Relaxed point defects in W3Re2C4 (P63/mmc)

Each is one defect in a periodic cell, named by the atoms that it adds and removes. Nearby atoms may have rearranged, and its site needn't be the most stable one. Unless it was free, the lattice is the bulk crystal's, which may come from another functional.

One C vacancy (C71Re36W54), relaxed in r2SCAN:
161
Lattice="-8.6586 0 0 4.3293 -7.4986 0 0 0 26.9205" pbc="T T T"
Re -4.329 -5.832 1.073
Re -1.443 -5.832 1.072
Re 1.443 -5.832 1.072
Re -5.773 -3.332 1.072
Re -2.886 -3.332 1.072
Re 0 -3.333 1.071
Re -7.215 -0.834 1.072
Re -4.329 -0.833 1.072
Re -1.444 -0.834 1.072
C -2.885 -6.666 2.432
C 0 -6.665 2.433
C 2.885 -6.666 2.432
C -4.329 -4.165 2.432
C -1.443 -4.166 2.432
C 1.443 -4.166 2.432
C -5.773 -1.666 2.433
C -2.886 -1.666 2.433
C 0 -1.666 2.432
W -4.329 -5.832 3.884
W -1.443 -5.832 3.883
W 1.443 -5.832 3.883
W -5.772 -3.332 3.883
W -2.886 -3.332 3.883
W 0 -3.333 3.882
W -7.215 -0.833 3.883
W -4.329 -0.833 3.883
W -1.443 -0.833 3.883
C -2.886 -6.666 5.301
C 0 -6.665 5.302
C 2.886 -6.666 5.301
C -4.329 -4.166 5.301
C -1.443 -4.166 5.302
C 1.443 -4.166 5.302
C -5.772 -1.666 5.302
C -2.886 -1.666 5.302
C 0 -1.667 5.302
W -4.329 -5.832 6.732
W -1.443 -5.832 6.732
W 1.443 -5.832 6.732
W -5.773 -3.332 6.732
W -2.886 -3.332 6.732
W 0 -3.333 6.732
W -7.215 -0.833 6.732
W -4.329 -0.833 6.732
W -1.443 -0.833 6.732
C -2.886 -6.665 8.161
C 0 -6.666 8.161
C 2.886 -6.665 8.161
C -4.329 -4.166 8.161
C -1.443 -4.166 8.16
C 1.443 -4.166 8.16
C -5.772 -1.666 8.161
C -2.886 -1.666 8.161
C 0 -1.667 8.16
W -4.329 -5.832 9.58
W -1.442 -5.831 9.58
W 1.442 -5.831 9.58
W -5.774 -3.333 9.58
W -2.885 -3.333 9.58
W 0 -3.333 9.581
W -7.216 -0.834 9.58
W -4.329 -0.833 9.582
W -1.442 -0.834 9.58
C -2.884 -6.667 11.026
C 0 -6.668 11.024
C 2.884 -6.667 11.026
C -4.329 -4.163 11.026
C -1.445 -4.167 11.039
C 1.445 -4.167 11.039
C -5.771 -1.665 11.024
C -2.888 -1.665 11.024
C 0 -1.664 11.039
Re -4.329 -5.832 12.391
Re -1.444 -5.84 12.388
Re 1.444 -5.84 12.388
Re -5.765 -3.329 12.388
Re -2.893 -3.329 12.388
Re 0 -3.333 12.394
Re -7.209 -0.829 12.388
Re -4.329 -0.833 12.393
Re -1.45 -0.829 12.388
Re -2.885 -6.666 14.511
Re 0 -6.664 14.534
Re 2.885 -6.666 14.511
Re -4.329 -4.165 14.511
Re -1.452 -4.171 14.532
Re 1.452 -4.171 14.532
Re -5.774 -1.667 14.534
Re -2.885 -1.667 14.534
Re 0 -1.656 14.532
C -1.472 -5.839 15.89
C 1.472 -5.839 15.89
C -5.752 -3.354 15.89
C -2.906 -3.354 15.89
C 0 -3.333 15.892
C -7.224 -0.805 15.89
C -4.329 -0.833 15.893
C -1.434 -0.805 15.89
W 0 -6.664 17.339
W -1.447 -4.168 17.343
W 1.447 -4.168 17.343
W -5.773 -1.667 17.339
W -2.885 -1.667 17.339
W 0 -1.662 17.343
W -2.883 -6.667 17.354
W 2.883 -6.667 17.354
W -4.329 -4.162 17.354
C -4.329 -5.832 18.755
C -1.443 -5.835 18.757
C 1.443 -5.835 18.757
C -5.77 -3.332 18.757
C -2.888 -3.332 18.757
C 0 -3.333 18.764
C -7.213 -0.832 18.757
C -4.329 -0.833 18.757
C -1.445 -0.832 18.757
W -2.888 -6.665 20.19
W 0 -6.666 20.188
W 2.888 -6.665 20.19
W -4.329 -4.167 20.19
W -1.443 -4.166 20.191
W 1.443 -4.166 20.191
W -5.772 -1.666 20.188
W -2.887 -1.666 20.188
W 0 -1.667 20.191
C -4.329 -5.832 21.619
C -1.443 -5.833 21.617
C 1.443 -5.833 21.617
C -5.772 -3.333 21.617
C -2.887 -3.333 21.617
C 0 -3.333 21.62
C -7.215 -0.833 21.617
C -4.329 -0.833 21.617
C -1.443 -0.833 21.617
W -2.886 -6.666 23.039
W 0 -6.666 23.038
W 2.886 -6.666 23.039
W -4.329 -4.165 23.039
W -1.443 -4.166 23.038
W 1.443 -4.166 23.038
W -5.772 -1.666 23.038
W -2.886 -1.666 23.038
W 0 -1.667 23.038
C -4.329 -5.832 24.487
C -1.443 -5.833 24.488
C 1.443 -5.833 24.488
C -5.772 -3.332 24.488
C -2.887 -3.332 24.488
C 0 -3.333 24.487
C -7.215 -0.833 24.488
C -4.329 -0.833 24.485
C -1.444 -0.833 24.488
Re -2.886 -6.666 25.849
Re 0 -6.666 25.849
Re 2.886 -6.666 25.849
Re -4.329 -4.165 25.849
Re -1.443 -4.166 25.848
Re 1.443 -4.166 25.848
Re -5.772 -1.666 25.849
Re -2.887 -1.666 25.849
Re 0 -1.667 25.848
